Relaxed structures from a DFT study of a free-standing (111) film of 5 cation layers cut from polar orthorhombic (Pca21) HfO2; polar axis c, with 5 H2O taken up on each face per 45 Å² cell

They can include metastable forms, forms that only their symmetry keeps from distorting, and reference structures, such as a clean host or a free molecule. Many lattices were held, and may come from another functional. Learned potentials proposed many of the starting structures, and made any amorphous part.

A film (20 H, 20 Hf and 50 O atoms), relaxed in r2SCAN+rVV10:
90
Lattice="7.1084 0 0 3.5377 6.319 0 0 0 33.6" pbc="T T F"
H 0.777 1.19 7.002
O 7.17 0.577 7.208
H 6.465 1.158 7.572
H 3.493 5.034 7.912
H 4.56 2.439 8.456
H 2.353 3.294 8.503
O 5.459 2.107 8.633
H 7.888 3.244 8.563
O 3.515 4.313 8.556
H 5.922 4.995 8.634
O 1.564 2.67 8.68
H 5.938 3.005 8.762
H 0.766 0.353 8.884
H 8.493 5.805 8.908
O 6.578 4.391 9
O 1.085 0.134 9.782
O 8.716 5.857 9.843
O 3.614 2.575 10.368
Hf 3.474 4.738 10.63
Hf 1.827 1.77 10.883
O 6.934 2.507 10.882
Hf 5.234 1.435 10.967
Hf 7.108 4.614 11.048
O 3.364 0.295 11.535
O 8.956 3.823 11.556
O 5.144 4.461 11.666
O 6.445 0.022 11.95
O 4.705 2.025 12.843
O 1.58 1.517 12.87
O 7.164 4.574 13.189
Hf 3.441 0.489 13.713
Hf 5.333 3.716 13.819
O 3.359 4.452 13.821
Hf 7.085 0.259 13.937
Hf 8.764 3.386 13.929
O 6.899 2.284 14.49
O 5.374 5.774 14.51
O 5.142 0.067 14.65
O 2.891 2.041 14.965
O 5.102 3.487 15.833
O 8.198 4.018 15.778
O 7.163 0.237 16.123
Hf 6.974 2.458 16.647
O 3.352 0.119 16.772
Hf 8.876 5.692 16.781
Hf 3.541 2.257 16.946
Hf 5.179 5.366 16.876
O 5.385 1.426 17.48
O 3.312 4.271 17.458
O 1.568 2.057 17.604
O 6.424 4.021 17.91
O 4.595 6 18.731
O 8.654 5.482 18.809
O 3.6 2.236 19.092
Hf 1.756 1.367 19.703
O 6.882 2.095 19.721
Hf 3.396 4.459 19.655
Hf 5.18 1.037 19.854
Hf 7.067 4.218 19.874
O 6.816 6.249 20.325
O 8.898 3.4 20.41
O 5.112 4.025 20.581
O 9.941 6.017 20.932
O 1.564 1.137 21.744
O 4.528 1.66 21.698
O 7.173 4.285 22.046
Hf 3.325 0.077 22.446
Hf 5.284 3.36 22.72
O 3.232 4.06 22.691
Hf 8.642 2.966 22.813
Hf 10.57 6.237 22.918
O 6.764 1.951 23.171
O 5.293 5.409 23.276
O 8.557 6.084 23.61
O 2.766 1.538 23.929
H 8.446 5.319 24.244
H 3.507 2.047 24.357
O 8.24 3.777 24.649
O 4.8 3.05 24.723
H 4.243 3.758 25.076
O 3.569 6.059 25.129
H 2.692 0.419 25.299
H 7.755 3.258 25.295
H 4.434 6.068 25.593
H 6.44 0.218 25.694
H 6.465 5.271 25.695
H 5.18 1.818 25.864
O 6.183 6.12 26.062
O 5.39 1.059 26.46
H 4.546 0.602 26.598

A film (20 H, 20 Hf and 50 O atoms), relaxed in r2SCAN+rVV10:
90
Lattice="7.1084 0 0 3.5377 6.319 0 0 0 34" pbc="T T F"
H 3.165 0.821 6.989
O 3.276 0.847 7.943
H 2.568 1.446 8.267
H 4.851 1.634 8.578
H 4.132 4.205 8.595
O 3.301 4.551 8.937
H 6.339 5.117 8.899
H 7.841 3.147 8.98
H 2.317 3.437 8.961
O 5.683 1.795 9.064
O 1.596 2.696 9.11
H 5.856 2.777 9.069
H 8.668 5.774 9.313
H 0.611 0.398 9.383
O 6.442 4.306 9.414
O 1.05 0.182 10.215
O 8.644 5.799 10.276
O 3.668 2.6 10.725
Hf 3.474 4.753 11.067
Hf 1.865 1.794 11.304
O 6.931 2.515 11.317
Hf 5.241 1.409 11.364
Hf 7.091 4.599 11.437
O 3.36 0.306 11.929
O 8.97 3.814 11.97
O 5.137 4.505 12.103
O 6.424 0.014 12.381
O 4.69 2.039 13.238
O 1.581 1.514 13.28
O 7.173 4.578 13.584
Hf 3.446 0.49 14.115
Hf 5.338 3.717 14.225
O 3.36 4.454 14.245
Hf 8.765 3.387 14.342
Hf 7.093 0.259 14.358
O 6.899 2.287 14.897
O 5.385 5.773 14.926
O 5.142 0.079 15.064
O 2.888 2.038 15.376
O 5.104 3.485 16.241
O 8.193 4.024 16.185
O 7.167 0.24 16.533
Hf 6.974 2.46 17.057
O 3.353 0.121 17.193
Hf 8.877 5.695 17.192
Hf 5.182 5.364 17.284
Hf 3.543 2.257 17.355
O 5.388 1.426 17.891
O 3.314 4.272 17.865
O 1.569 2.064 18.014
O 6.424 4.021 18.322
O 4.596 6.002 19.14
O 8.656 5.481 19.219
O 3.603 2.237 19.501
Hf 1.759 1.367 20.111
O 6.884 2.095 20.131
Hf 3.399 4.459 20.064
Hf 5.183 1.036 20.263
Hf 7.071 4.217 20.285
O 6.819 6.249 20.732
O 8.901 3.399 20.821
O 5.115 4.025 20.99
O 9.943 6.016 21.341
O 4.531 1.66 22.106
O 1.567 1.136 22.153
O 7.176 4.285 22.455
Hf 3.328 0.077 22.854
Hf 5.287 3.359 23.129
O 3.236 4.059 23.102
Hf 8.645 2.965 23.221
Hf 10.573 6.236 23.327
O 6.767 1.95 23.578
O 5.296 5.408 23.684
O 8.56 6.083 24.019
O 2.77 1.538 24.337
H 8.449 5.319 24.653
H 3.512 2.047 24.764
O 4.804 3.048 25.132
O 8.24 3.776 25.056
H 4.249 3.756 25.486
O 3.575 6.058 25.536
H 2.697 0.42 25.705
H 7.755 3.256 25.702
H 4.442 6.066 25.999
H 6.448 0.218 26.104
H 6.473 5.272 26.098
H 5.189 1.817 26.275
O 6.186 6.119 26.466
O 5.401 1.059 26.873
H 4.558 0.602 27.011

A film (20 H, 20 Hf and 50 O atoms), relaxed in r2SCAN+rVV10:
90
Lattice="7.1084 0 0 3.5377 6.319 0 0 0 34.2" pbc="T T F"
H 0.767 1.191 6.99
O 7.16 0.582 7.206
H 6.459 1.166 7.573
H 3.488 5.043 7.917
H 4.556 2.449 8.461
H 2.349 3.302 8.508
O 5.455 2.116 8.638
H 7.884 3.252 8.567
O 3.511 4.322 8.561
H 5.917 5.004 8.639
O 1.56 2.678 8.685
H 5.935 3.014 8.767
H 0.762 0.364 8.889
H 8.489 5.815 8.913
O 6.574 4.4 9.005
O 1.08 0.143 9.786
O 8.712 5.866 9.847
O 3.61 2.584 10.373
Hf 3.47 4.747 10.634
Hf 1.822 1.779 10.888
O 6.929 2.516 10.887
Hf 5.229 1.444 10.971
Hf 7.103 4.623 11.053
O 3.359 0.303 11.539
O 8.951 3.832 11.56
O 5.139 4.47 11.671
O 6.44 0.03 11.956
O 4.7 2.033 12.848
O 1.575 1.524 12.875
O 7.159 4.581 13.194
Hf 3.435 0.496 13.716
Hf 5.328 3.723 13.825
O 3.354 4.458 13.828
Hf 7.08 0.267 13.943
Hf 8.758 3.393 13.935
O 6.894 2.29 14.496
O 5.369 5.781 14.515
O 5.136 0.074 14.655
O 2.885 2.048 14.97
O 5.098 3.492 15.838
O 8.19 4.025 15.784
O 7.158 0.244 16.128
Hf 6.967 2.465 16.656
O 3.345 0.125 16.777
Hf 8.871 5.699 16.785
Hf 3.535 2.261 16.95
Hf 5.175 5.371 16.879
O 5.378 1.43 17.487
O 3.307 4.277 17.458
O 1.562 2.066 17.611
O 6.414 4.027 17.922
O 4.589 6.007 18.734
O 8.645 5.48 18.812
O 3.592 2.242 19.096
Hf 3.388 4.463 19.649
Hf 1.752 1.368 19.709
O 6.877 2.101 19.729
Hf 5.174 1.038 19.861
Hf 7.059 4.225 19.89
O 6.813 6.253 20.338
O 8.896 3.405 20.435
O 5.099 4.034 20.585
O 9.934 6.016 20.932
O 1.553 1.137 21.743
O 4.527 1.664 21.697
O 7.161 4.291 22.065
Hf 3.322 0.087 22.477
Hf 5.264 3.369 22.722
O 3.218 4.079 22.735
Hf 8.642 2.963 22.794
Hf 10.562 6.249 22.915
O 6.756 1.966 23.163
O 5.277 5.42 23.266
O 8.557 6.073 23.637
O 2.771 1.575 23.882
H 8.444 5.262 24.224
H 3.462 1.991 24.438
O 8.231 3.722 24.698
O 4.903 3.128 24.755
H 7.313 3.588 24.972
H 4.415 3.88 25.117
O 3.623 6.163 25.15
H 0.871 0.304 25.532
H 6.433 0.273 25.643
H 5.26 1.992 25.881
H 1.637 2.344 25.906
O 5.474 1.26 26.524
O 1.709 1.58 26.517
H 4.617 0.933 26.816
H 1.067 1.768 27.21
